Relaxed structures from a DFT study of these cases:
- a Ge dangling bond (backed by three Ge) with added H near the interface of GeO2 on Ge(001) (model 2)
- a Ge dangling bond (backed by three Ge) near the interface of GeO2 on Ge(001) (model 2)

They can include metastable forms and reference structures, such as a clean host or a free molecule. Learned potentials proposed many of the starting structures, and made any amorphous part.

A periodic cell (Ge124H4O64), relaxed in r2SCAN:
192
Lattice="11.3532 0 0 0 11.3532 0 -0.3471 0.6245 28.2975" pbc="T T T"
O 11.121 2.554 0.089
Ge 4.587 4.338 0.075
O 6.164 8.192 0.07
Ge 7.663 1.704 0.159
O 0.648 8.354 0.156
O 3.966 9.817 0.337
O 9.876 10.188 0.855
O 9.555 4.57 0.986
Ge 5.198 8.978 1.319
Ge 2.909 5.701 1.416
Ge 5.862 2.839 1.526
Ge 11.073 9.021 1.519
Ge 8.396 5.756 1.632
Ge 8.717 11.362 1.601
Ge 2.23 0.774 1.735
Ge 0.37 2.468 1.761
Ge 4.115 7.297 2.833
Ge 9.805 7.339 2.849
Ge 6.91 10.169 2.79
Ge 4.184 1.658 2.934
Ge 1.372 4.432 2.853
Ge 1.284 10.24 2.988
Ge 9.909 1.521 3.115
Ge 6.965 4.404 3.051
Ge 11.252 5.883 4.238
Ge 5.569 0.194 4.325
Ge 5.541 5.925 4.346
Ge 2.71 8.713 4.291
Ge 8.315 8.709 4.261
Ge 8.442 3.015 4.407
Ge 2.801 3.117 4.37
Ge 11.254 0.143 4.558
Ge 9.873 4.474 5.748
Ge 1.279 7.3 5.726
Ge 4.152 10.116 5.74
Ge 6.97 1.613 5.783
Ge 1.376 1.653 5.796
Ge 4.144 4.525 5.816
Ge 6.988 7.305 5.766
Ge 9.732 10.077 5.798
Ge 2.758 0.203 7.183
Ge 8.372 0.189 7.208
Ge -0.074 3.063 7.191
Ge 5.564 3.066 7.192
Ge 2.693 5.917 7.202
Ge 8.422 5.878 7.162
Ge 5.561 8.717 7.184
Ge 11.193 8.681 7.183
Ge 4.14 1.64 8.617
Ge 9.826 1.629 8.586
Ge 1.299 4.48 8.642
Ge 6.991 4.48 8.602
Ge 4.137 7.313 8.615
Ge 9.809 7.271 8.633
Ge 1.286 10.148 8.567
Ge 6.957 10.144 8.631
Ge -0.105 0.223 10.021
Ge 5.553 0.237 10.031
Ge 8.407 3.053 10
Ge 5.548 5.876 10.038
Ge 2.707 8.747 9.992
Ge 8.372 8.697 10.025
Ge 2.714 3.051 10.056
Ge 11.228 5.875 10.067
Ge 6.958 1.685 11.432
Ge 1.324 7.324 11.43
Ge 9.814 10.128 11.401
Ge 4.115 10.169 11.413
Ge 1.292 1.643 11.501
Ge 9.799 4.44 11.465
Ge 4.13 4.463 11.495
Ge 6.941 7.305 11.477
Ge -0.103 8.727 12.825
Ge 8.355 11.553 12.752
Ge -0.14 3.068 12.936
Ge 5.548 3.06 12.939
Ge 8.363 5.849 12.865
Ge 2.723 5.929 12.891
Ge 5.482 8.748 12.854
Ge 2.76 11.575 12.884
Ge 9.711 1.565 14.218
Ge 9.864 7.254 14.201
Ge 1.338 10.12 14.247
Ge 6.929 10.202 14.191
Ge 1.293 4.559 14.337
Ge 4.182 1.576 14.383
Ge 6.937 4.508 14.386
Ge 4.084 7.373 14.37
Ge 8.253 8.588 15.407
Ge -0.107 11.556 15.539
Ge 8.287 2.946 15.658
Ge 2.778 3.127 15.653
Ge -0.177 5.957 15.813
Ge 5.82 6.3 15.765
Ge 2.621 8.722 15.835
Ge 5.628 11.472 15.832
O 7.069 7.492 16.13
H 3.619 4.001 16.593
Ge 1.04 1.918 16.82
Ge 9.938 4.157 16.928
O 8.904 9.241 16.903
Ge 6.952 1.649 17.238
Ge 4.104 10.075 17.238
Ge 10.362 10.135 17.291
Ge 1.006 7.531 17.353
O -0.071 3.131 17.452
O 5.294 6.112 17.46
O 5.704 2.671 18.036
O 0.101 8.923 18.003
O 1.506 1.132 18.323
O 4.619 8.837 18.425
O 9.094 4.378 18.47
O 9.892 11.312 18.496
O 1.606 6.612 18.756
Ge 5.311 7.271 18.791
Ge 3.038 11.762 18.786
Ge 8.252 0.466 18.947
O 7.256 10.344 18.929
Ge 4.738 2.203 19.462
O 6.788 7.676 19.66
O 4.359 6.343 19.947
O 2.405 10.628 19.992
Ge 9.798 4.245 20.06
O 5.729 0.918 20.2
H 8.44 1.096 20.321
O 10.727 5.719 20.302
Ge 1.119 5.898 20.291
Ge 7.263 9.243 20.272
O 10.786 2.828 20.362
O 4.865 3.511 20.644
O 1.807 4.279 20.559
O 8.879 9.09 20.897
O 8.419 3.928 21.069
Ge 4.902 5.177 21.14
O 10.918 10.898 21.211
Ge 1.284 11.149 21.241
O 1.758 1.489 21.344
Ge 0.873 2.983 21.338
O 1.548 6.928 21.639
O 6.385 9.965 21.632
O 6.431 5.697 21.803
Ge 5.756 11.586 21.793
Ge 9.796 9.916 22.135
O 3.983 8.339 22.319
Ge 7.83 4.864 22.407
O 3.793 5.399 22.476
O 1.755 10.032 22.508
O 4.196 11.345 22.53
Ge 2.969 6.921 22.666
O 6.546 1.434 22.756
O 9.179 5.892 22.822
O 0.383 3.353 22.971
Ge 3.426 9.862 22.986
O 10.411 8.578 23.071
O 8.887 10.983 23.197
O 7.441 3.908 23.804
Ge 9.362 7.348 23.755
O 7.714 7.928 23.939
H 1.026 10.722 23.898
O 0.576 11.559 24.108
Ge 6.753 2.366 24.205
O 2.614 7.082 24.377
Ge 0.915 3.258 24.631
O 2.6 2.771 24.687
O 3.306 9.826 24.738
Ge 8.528 11.214 24.902
O 7.94 1.496 25.148
O 5.371 2.759 25.184
O 0.686 4.884 25.191
O 10.217 7.091 25.237
O 5.202 7.965 25.374
Ge 3.463 8.215 25.427
Ge 6.876 8.475 25.375
O 7.185 10.207 25.443
O -0.026 2.239 25.708
Ge 0.128 11.841 25.759
Ge 3.808 2.762 25.944
O 9.902 11.087 25.995
Ge 10.803 5.705 26.095
O 9.416 4.703 26.488
O 7.6 7.619 26.72
O 2.633 8.124 26.947
O 1.283 11.257 26.941
O 3.795 1.329 26.958
O 3.514 4.169 26.955
H 6.645 1.832 27.19
O 0.229 6.342 27.512
O 5.394 6.087 27.64
Ge 9.19 3.914 28.042
Ge 1.337 7.596 28.05
Ge 2.645 11.788 27.957
Ge 6.623 7.26 28.135
